Relaxed structures: InAs0.4375P0.5625/In0.75Al0.25As0.25P0.75 on InP(001)

Each layer is strained to the substrate's lattice, and an alloy is one quasirandom cell.

A superlattice of the two layers (Al8As14In40P34), relaxed in r2SCAN:
96
Lattice="8.3226 0 0 0 8.3226 0 0 0 35.4729" pbc="T T T"
In 4.192 0.043 0.673
In 8.286 0.052 0.709
In 8.314 4.114 0.732
In 4.166 4.126 0.761
As 2.089 0.018 2.237
P 6.227 0.018 2.213
P 2.075 4.146 2.237
P 6.245 4.145 2.234
In 6.208 2.077 3.719
In 6.24 6.246 3.702
In 2.116 2.123 3.784
In 2.078 6.203 3.767
P 4.183 6.237 5.23
P 8.297 6.238 5.235
P 4.186 2.087 5.268
As 8.3 2.083 5.29
In 4.209 4.171 6.744
In 4.202 8.313 6.737
In 8.272 4.22 6.8
In 8.279 8.262 6.795
As 2.098 4.18 8.306
P 6.222 4.179 8.308
As 2.097 8.302 8.307
P 6.223 8.303 8.308
In 6.239 2.085 9.778
In 6.196 6.235 9.824
In 2.081 2.079 9.869
In 2.131 6.242 9.917
As 4.189 2.08 11.419
As 8.294 2.097 11.416
P 4.192 6.239 11.403
As 8.298 6.222 11.401
In 4.216 8.264 12.946
In 4.171 4.216 12.951
In 8.319 4.17 13.033
In 8.269 8.311 12.965
P 2.119 4.195 14.483
P 6.21 4.191 14.484
As 2.081 8.283 14.477
P 6.243 8.283 14.504
In 6.193 2.085 15.919
In 2.138 2.113 15.957
In 6.243 6.224 16.041
In 2.085 6.202 16.082
P 4.18 1.983 17.48
As 8.314 2.201 17.45
P 8.311 6.119 17.569
P 4.179 6.331 17.574
Al 4.211 0.037 18.875
In 8.286 0.004 18.887
In 4.17 4.119 18.909
Al 8.316 4.153 18.946
As 2.185 0.102 20.297
P 6.142 0.104 20.301
P 1.985 4.062 20.299
P 6.339 4.061 20.299
Al 2.071 2.127 21.71
Al 6.244 2.093 21.668
In 2.077 6.206 21.717
In 6.238 6.236 21.675
P 4.171 2.117 22.96
P 8.307 2.088 22.984
P 4.173 6.223 23.146
P 8.306 6.238 23.159
In 4.198 0.049 24.515
In 8.281 0.043 24.547
In 4.169 4.124 24.569
In 8.316 4.124 24.597
As 2.085 0.007 26.068
P 6.233 0.01 26.065
P 2.106 4.153 26.073
P 6.219 4.152 26.072
In 2.128 2.116 27.601
In 6.2 2.084 27.551
In 2.124 6.205 27.616
In 6.202 6.239 27.563
P 4.181 1.987 29.102
As 8.308 2.196 29.09
As 8.307 6.123 29.154
P 4.182 6.333 29.154
Al 4.21 0.032 30.483
In 8.283 0.031 30.549
In 4.171 4.13 30.523
Al 8.312 4.12 30.602
As 2.199 0.101 31.931
P 6.124 0.104 31.938
P 1.994 4.06 31.931
P 6.326 4.06 31.938
Al 2.084 2.126 33.345
Al 6.227 2.091 33.307
In 2.077 6.205 33.348
In 6.234 6.237 33.313
P 4.167 2.124 34.614
P 8.307 2.081 34.597
P 4.168 6.213 34.789
P 8.306 6.244 34.791
